Relaxed structures: P-6m2 NbN(10-10) on P63/mmc Ru(10-10)

4 cells of NbN(10-10) on 3 of Ru(10-10), with [1-213] along [0001]; the film is strained by +4.0% and −1.9% in the plane and −0.4% along its normal. The learned potential PET-MAD placed the film on the substrate, for up to three pairs of terminations. DFT then relaxed up to 6 Å on each side of the interface, with the rest of the substrate held and the rest of the film rigid, and the same atoms of each slab alone.

The interface (20 N, 20 Nb and 30 Ru atoms), relaxed in r2SCAN+rVV10:
70
Lattice="0 4.2669 0 -8.0975 0 0 0 0 35.84" pbc="T T F"
Ru -8.097 3.196 6.665
Ru -5.397 3.196 6.665
Ru -2.698 3.196 6.665
Ru -6.746 1.063 7.327
Ru -4.047 1.063 7.327
Ru -1.348 1.063 7.327
Ru -6.749 3.199 8.85
Ru -4.05 3.199 8.85
Ru -1.35 3.199 8.85
Ru -5.399 1.065 9.62
Ru -2.699 1.065 9.62
Ru 0 1.065 9.62
Ru -5.399 3.2 11.204
Ru -2.7 3.2 11.204
Ru -0.001 3.2 11.204
Ru -6.75 1.067 11.969
Ru -4.051 1.071 11.966
Ru -1.349 1.066 11.971
Ru -6.757 3.198 13.555
Ru -4.059 3.211 13.556
Ru -1.343 3.192 13.555
Ru -8.093 1.053 14.299
Ru -5.418 1.072 14.308
Ru -2.694 1.068 14.313
Ru -5.412 3.24 15.813
Ru -2.697 3.217 15.817
Ru 0.001 3.159 15.813
Ru -4.04 1.158 16.53
Ru -1.386 1.005 16.573
Ru -6.735 1.056 16.64
N -5.926 0.048 18.342
N -1.829 0.043 18.349
N -7.896 2.086 18.29
N -3.869 2.083 18.361
Nb -3.872 0.001 19.025
Nb -5.887 2.134 19.034
Nb -1.841 2.13 19.031
Nb -7.919 4.264 19.029
N -4.881 1.065 20.748
N -0.83 1.069 20.742
N -6.906 3.196 20.73
N -2.856 3.203 20.744
Nb -6.906 1.066 21.592
Nb -2.856 1.067 21.591
Nb -4.879 3.203 21.592
Nb -0.833 3.198 21.59
N -5.892 0 23.287
N -1.843 0 23.287
N -7.916 2.134 23.287
N -3.868 2.134 23.287
Nb -5.895 2.132 24.138
Nb -1.846 2.132 24.138
Nb -7.919 4.266 24.138
Nb -3.871 4.266 24.138
N -4.884 1.065 25.828
N -0.835 1.065 25.828
N -6.908 3.199 25.828
N -2.859 3.199 25.828
Nb -6.909 1.066 26.69
Nb -2.86 1.066 26.69
Nb -4.885 3.2 26.69
Nb -0.836 3.2 26.69
N -5.897 0.001 28.371
N -1.848 0.001 28.371
N -7.921 2.135 28.371
N -3.873 2.135 28.371
Nb -7.92 0.005 29.195
Nb -3.871 0.005 29.195
Nb -5.896 2.139 29.195
Nb -1.847 2.139 29.195

The strained slab of P-6m2 NbN(10-10) alone (20 N and 20 Nb atoms), relaxed in r2SCAN+rVV10:
40
Lattice="0 4.2669 0 -8.0975 0 0 0 0 24" pbc="T T F"
N -5.914 0.016 6.623
N -1.866 0.016 6.623
N -7.939 2.15 6.623
N -3.89 2.15 6.623
Nb -7.939 0.016 7.202
Nb -3.89 0.016 7.202
Nb -5.915 2.15 7.202
Nb -1.866 2.15 7.202
N -4.902 1.083 8.968
N -0.853 1.083 8.968
N -6.926 3.216 8.968
N -2.878 3.216 8.968
Nb -6.926 1.083 9.801
Nb -2.878 1.083 9.801
Nb -4.902 3.216 9.801
Nb -0.853 3.216 9.801
N -5.913 0.016 11.504
N -1.865 0.016 11.504
N -7.938 2.15 11.504
N -3.889 2.15 11.504
Nb -7.941 0.015 12.355
Nb -3.892 0.015 12.355
Nb -5.916 2.149 12.355
Nb -1.867 2.149 12.355
N -4.905 1.082 14.045
N -0.856 1.082 14.045
N -6.929 3.215 14.045
N -2.881 3.215 14.045
Nb -6.93 1.083 14.907
Nb -2.882 1.083 14.907
Nb -4.906 3.216 14.907
Nb -0.857 3.216 14.907
N -5.918 0.017 16.588
N -1.869 0.017 16.588
N -7.943 2.151 16.588
N -3.894 2.151 16.588
Nb -7.941 0.021 17.412
Nb -3.893 0.021 17.412
Nb -5.917 2.155 17.412
Nb -1.868 2.155 17.412
